Relaxed structures: Ca2RhZn3

The outermost plane of Ca on both faces of a (10-10) film of Ca2RhZn3 was replaced by Sr, Y or Ba. The film has 24 atoms in its cell. They relaxed, at the in-plane lattice that an earlier step gave it.

A (10-10) film of Ca2RhZn3, about 9 Å thick (on the ordered crystal's own axes), relaxed in PBEsol:
24
Lattice="5.3295 0 0 0 8.8789 0 0 0 20.6925" pbc="T T F"
Ca 0 0.349 6.414
Ca 0 4.09 6.414
Zn 2.665 2.22 6.64
Zn 1.384 6.659 7.411
Zn 3.946 6.659 7.411
Rh 2.665 4.441 7.997
Rh 2.665 8.877 7.997
Zn 1.312 2.22 8.762
Zn 4.018 2.22 8.762
Ca 0 4.926 9.593
Zn 2.665 6.659 9.624
Ca 0 8.392 9.593
Ca 2.665 0.487 11.1
Zn 0 2.22 11.069
Ca 2.665 3.952 11.1
Zn 1.353 6.659 11.93
Zn 3.977 6.659 11.93
Rh 0 0.001 12.695
Rh 0 4.438 12.695
Zn 1.281 2.22 13.282
Zn 4.049 2.22 13.282
Zn 0 6.659 14.053
Ca 2.665 4.789 14.279
Ca 2.665 8.529 14.279

A (10-10) film of Ca2RhZn3, about 9 Å thick (on the ordered crystal's own axes), relaxed in r2SCAN:
24
Lattice="5.3295 0 0 0 8.8789 0 0 0 20.6925" pbc="T T F"
Ca 0 0.337 6.338
Ca 0 4.102 6.338
Zn 2.665 2.22 6.605
Zn 1.389 6.659 7.38
Zn 3.941 6.659 7.38
Rh 2.665 4.442 7.966
Rh 2.665 8.877 7.966
Zn 1.314 2.22 8.739
Zn 4.016 2.22 8.739
Ca 0 4.922 9.572
Zn 2.665 6.659 9.612
Ca 0 8.397 9.572
Ca 2.665 0.482 11.12
Zn 0 2.22 11.08
Ca 2.665 3.957 11.12
Zn 1.351 6.659 11.954
Zn 3.979 6.659 11.954
Rh 0 0.002 12.726
Rh 0 4.437 12.726
Zn 1.276 2.22 13.312
Zn 4.054 2.22 13.312
Zn 0 6.659 14.088
Ca 2.665 4.777 14.354
Ca 2.665 8.542 14.354

A (10-10) film of Ca2RhZn3, about 9 Å thick (on the ordered crystal's own axes), with Sr for the outermost Ca, relaxed in PBEsol:
24
Lattice="5.3295 0 0 0 8.8789 0 0 0 20.8653" pbc="T T F"
Sr 0 0.292 6.265
Sr 0 4.148 6.265
Zn 2.665 2.22 6.716
Zn 1.393 6.659 7.547
Zn 3.937 6.659 7.547
Rh 2.665 0.004 8.104
Rh 2.665 4.435 8.104
Zn 1.315 2.22 8.838
Zn 4.015 2.22 8.838
Ca 0 4.912 9.655
Zn 2.665 6.659 9.743
Ca 0 8.407 9.655
Zn 0 2.22 11.122
Ca 2.665 0.472 11.21
Ca 2.665 3.967 11.21
Zn 1.35 6.659 12.027
Zn 3.979 6.659 12.027
Rh 0 4.444 12.762
Rh 0 8.874 12.762
Zn 1.272 2.22 13.318
Zn 4.057 2.22 13.318
Zn 0 6.659 14.149
Sr 2.665 4.731 14.601
Sr 2.665 8.587 14.601

A (10-10) film of Ca2RhZn3, about 9 Å thick (on the ordered crystal's own axes), with Sr for the outermost Ca, relaxed in r2SCAN:
24
Lattice="5.3295 0 0 0 8.8789 0 0 0 20.8653" pbc="T T F"
Sr 0 0.276 6.171
Sr 0 4.164 6.171
Zn 2.665 2.22 6.678
Zn 1.397 6.659 7.519
Zn 3.932 6.659 7.519
Rh 2.665 0.005 8.077
Rh 2.665 4.434 8.077
Zn 1.316 2.22 8.81
Zn 4.013 2.22 8.81
Ca 0 4.907 9.634
Ca 0 8.411 9.634
Zn 2.665 6.659 9.733
Zn 0 2.22 11.132
Ca 2.665 0.468 11.231
Ca 2.665 3.972 11.231
Zn 1.348 6.659 12.055
Zn 3.981 6.659 12.055
Rh 0 4.445 12.788
Rh 0 8.874 12.788
Zn 1.268 2.22 13.346
Zn 4.062 2.22 13.346
Zn 0 6.659 14.188
Sr 2.665 4.715 14.695
Sr 2.665 8.603 14.695

A (10-10) film of Ca2RhZn3, about 9 Å thick (on the ordered crystal's own axes), with Y for the outermost Ca, relaxed in PBEsol:
24
Lattice="5.3295 0 0 0 8.8789 0 0 0 20.8653" pbc="T T F"
Y 0 0.387 6.691
Zn 2.665 2.22 6.653
Y 0 4.052 6.691
Zn 1.353 6.659 7.459
Zn 3.977 6.659 7.459
Rh 2.665 0 8.035
Rh 2.665 4.439 8.035
Zn 1.301 2.22 8.813
Zn 4.029 2.22 8.813
Zn 2.665 6.659 9.651
Ca 0 4.958 9.77
Ca 0 8.36 9.77
Ca 2.665 0.518 11.095
Ca 2.665 3.921 11.095
Zn 0 2.22 11.214
Zn 1.364 6.659 12.052
Zn 3.966 6.659 12.052
Rh 0 0 12.831
Rh 0 4.44 12.831
Zn 1.312 2.22 13.407
Zn 4.018 2.22 13.407
Y 2.665 4.826 14.174
Zn 0 6.659 14.213
Y 2.665 8.492 14.174

A (10-10) film of Ca2RhZn3, about 9 Å thick (on the ordered crystal's own axes), with Y for the outermost Ca, relaxed in r2SCAN:
24
Lattice="5.3295 0 0 0 8.8789 0 0 0 20.8653" pbc="T T F"
Y 0 0.381 6.617
Zn 2.665 2.22 6.608
Y 0 4.059 6.617
Zn 1.358 6.659 7.421
Zn 3.971 6.659 7.421
Rh 2.665 4.442 8.003
Rh 2.665 8.877 8.003
Zn 1.306 2.22 8.789
Zn 4.024 2.22 8.789
Zn 2.665 6.659 9.632
Ca 0 4.951 9.747
Ca 0 8.368 9.747
Ca 2.665 0.511 11.118
Ca 2.665 3.928 11.118
Zn 0 2.22 11.234
Zn 1.359 6.659 12.077
Zn 3.971 6.659 12.077
Rh 0 0.002 12.863
Rh 0 4.437 12.863
Zn 1.306 2.22 13.445
Zn 4.023 2.22 13.445
Y 2.665 4.82 14.248
Y 2.665 8.498 14.248
Zn 0 6.659 14.257

A (10-10) film of Ca2RhZn3, about 9 Å thick (on the ordered crystal's own axes), with Ba for the outermost Ca, relaxed in PBEsol:
24
Lattice="5.3295 0 0 0 8.8789 0 0 0 20.8653" pbc="T T F"
Ba 0 0.275 6.062
Ba 0 4.165 6.062
Zn 2.665 2.22 6.725
Zn 1.394 6.659 7.549
Zn 3.936 6.659 7.549
Rh 2.665 0.004 8.135
Rh 2.665 4.436 8.135
Zn 1.32 2.22 8.844
Zn 4.009 2.22 8.844
Ca 0 4.907 9.629
Ca 0 8.412 9.629
Zn 2.665 6.659 9.747
Zn 0 2.22 11.118
Ca 2.665 0.467 11.236
Ca 2.665 3.972 11.236
Zn 1.345 6.659 12.021
Zn 3.985 6.659 12.021
Rh 0 4.443 12.73
Rh 0 8.875 12.73
Zn 1.271 2.22 13.316
Zn 4.058 2.22 13.316
Zn 0 6.659 14.14
Ba 2.665 4.714 14.803
Ba 2.665 8.604 14.803

A (10-10) film of Ca2RhZn3, about 9 Å thick (on the ordered crystal's own axes), with Ba for the outermost Ca, relaxed in r2SCAN:
24
Lattice="5.3295 0 0 0 8.8789 0 0 0 20.8653" pbc="T T F"
Ba 0 0.261 5.936
Ba 0 4.178 5.936
Zn 2.665 2.22 6.689
Zn 1.401 6.659 7.511
Zn 3.928 6.659 7.511
Rh 2.665 0.004 8.121
Rh 2.665 4.435 8.121
Zn 1.326 2.22 8.823
Zn 4.004 2.22 8.823
Ca 0 4.902 9.602
Ca 0 8.417 9.602
Zn 2.665 6.659 9.735
Zn 0 2.22 11.131
Ca 2.665 0.462 11.263
Ca 2.665 3.977 11.263
Zn 1.339 6.659 12.042
Zn 3.991 6.659 12.042
Rh 0 4.444 12.744
Rh 0 8.875 12.744
Zn 1.264 2.22 13.354
Zn 4.066 2.22 13.354
Zn 0 6.659 14.177
Ba 2.665 4.701 14.93
Ba 2.665 8.618 14.93
